Relaxed surfaces of GaRu2Be2 (I4/mmm)

Miller indices refer to the conventional cell with roughly a = 2.9 Å, c = 13.3 Å. A slab's termination, or an adsorbate's site, needn't be the most stable one. Unless it was free, the lattice is the bulk crystal's, which may come from another functional.

A (001) slab (4 Be, 2 Ga and 4 Ru atoms), relaxed in RPBE:
10
Lattice="2.8858 0 0 0 2.8858 0 0 0 27.5012" pbc="T T F"
Be 1.443 1.443 7.437
Ru 0 0 8.5
Ga 1.443 1.443 10.192
Ru 0 0 11.881
Be 1.443 1.443 13.206
Be 0 0 14.295
Ru 1.443 1.443 15.62
Ga 0 0 17.309
Ru 1.443 1.443 19.001
Be 0 0 20.065

A (001) slab with CO added as an adsorbate (16 Be, 1 C, 8 Ga, 1 O and 16 Ru atoms), relaxed in RPBE with the first 28 atoms held:
42
Lattice="5.7715 0 0 0 5.7715 0 0 0 27.5012" pbc="T T F"
Be 1.443 1.443 6.187
Be 4.329 1.443 6.187
Be 1.443 4.329 6.187
Be 4.329 4.329 6.187
Ru 0 0 7.25
Ru 2.886 0 7.25
Ru 0 2.886 7.25
Ru 2.886 2.886 7.25
Ga 1.443 1.443 8.942
Ga 4.329 1.443 8.942
Ga 1.443 4.329 8.942
Ga 4.329 4.329 8.942
Ru 0 0 10.631
Ru 2.886 0 10.631
Ru 0 2.886 10.631
Ru 2.886 2.886 10.631
Be 1.443 1.443 11.956
Be 4.329 1.443 11.956
Be 1.443 4.329 11.956
Be 4.329 4.329 11.956
Be 0 0 13.045
Be 2.886 0 13.045
Be 0 2.886 13.045
Be 2.886 2.886 13.045
Ru 1.443 1.443 14.37
Ru 4.329 1.443 14.37
Ru 1.443 4.329 14.37
Ru 4.329 4.329 14.37
Ga 0.038 0.037 16.053
Ga 2.849 0.037 16.053
Ga 0.038 2.848 16.053
Ga 2.849 2.849 16.053
Ru 4.329 4.329 17.565
Ru 4.329 1.443 17.702
Ru 1.443 4.329 17.702
Ru 1.444 1.443 18.317
Be 3.021 3.022 18.789
Be 5.637 3.02 18.79
Be 3.021 5.636 18.789
Be 5.637 5.637 18.79
C 1.458 1.443 20.15
O 1.468 1.443 21.327

A (001) slab with CO added as an adsorbate (16 Be, 1 C, 8 Ga, 1 O and 16 Ru atoms), relaxed in RPBE with the first 28 atoms held:
42
Lattice="5.7715 0 0 0 5.7715 0 0 0 27.5012" pbc="T T F"
Be 1.443 1.443 6.187
Be 4.329 1.443 6.187
Be 1.443 4.329 6.187
Be 4.329 4.329 6.187
Ru 0 0 7.25
Ru 2.886 0 7.25
Ru 0 2.886 7.25
Ru 2.886 2.886 7.25
Ga 1.443 1.443 8.942
Ga 4.329 1.443 8.942
Ga 1.443 4.329 8.942
Ga 4.329 4.329 8.942
Ru 0 0 10.631
Ru 2.886 0 10.631
Ru 0 2.886 10.631
Ru 2.886 2.886 10.631
Be 1.443 1.443 11.956
Be 4.329 1.443 11.956
Be 1.443 4.329 11.956
Be 4.329 4.329 11.956
Be 0 0 13.045
Be 2.886 0 13.045
Be 0 2.886 13.045
Be 2.886 2.886 13.045
Ru 1.443 1.443 14.37
Ru 4.329 1.443 14.37
Ru 1.443 4.329 14.37
Ru 4.329 4.329 14.37
Ga 2.886 0.039 16.027
Ga 2.886 2.842 16.033
Ga 0 0.065 16.051
Ga 0 2.833 16.051
Ru 1.451 4.332 17.597
Ru 4.32 4.332 17.597
Ru 1.417 1.456 17.953
Ru 4.355 1.456 17.953
Be 2.886 3.043 18.786
Be 0.001 5.572 18.814
Be 2.885 5.637 18.767
Be 5.771 3.327 19.074
C 0 1.554 19.384
O 0.001 2.288 20.438

A (001) slab (16 Be, 8 Ga and 16 Ru atoms), relaxed in RPBE with the first 28 atoms held:
40
Lattice="5.7715 0 0 0 5.7715 0 0 0 27.5012" pbc="T T F"
Be 1.443 1.443 6.187
Be 4.329 1.443 6.187
Be 1.443 4.329 6.187
Be 4.329 4.329 6.187
Ru 0 0 7.25
Ru 2.886 0 7.25
Ru 0 2.886 7.25
Ru 2.886 2.886 7.25
Ga 1.443 1.443 8.942
Ga 4.329 1.443 8.942
Ga 1.443 4.329 8.942
Ga 4.329 4.329 8.942
Ru 0 0 10.631
Ru 2.886 0 10.631
Ru 0 2.886 10.631
Ru 2.886 2.886 10.631
Be 1.443 1.443 11.956
Be 4.329 1.443 11.956
Be 1.443 4.329 11.956
Be 4.329 4.329 11.956
Be 0 0 13.045
Be 2.886 0 13.045
Be 0 2.886 13.045
Be 2.886 2.886 13.045
Ru 1.443 1.443 14.37
Ru 4.329 1.443 14.37
Ru 1.443 4.329 14.37
Ru 4.329 4.329 14.37
Ga 0.001 0.001 16.058
Ga 2.885 0.001 16.058
Ga 0.001 2.885 16.058
Ga 2.885 2.885 16.058
Ru 4.329 4.329 17.748
Ru 1.444 1.443 17.759
Ru 4.329 1.443 17.753
Ru 1.443 4.329 17.753
Be 2.889 2.889 18.817
Be 5.769 2.888 18.818
Be 2.889 5.768 18.817
Be 5.769 5.77 18.818
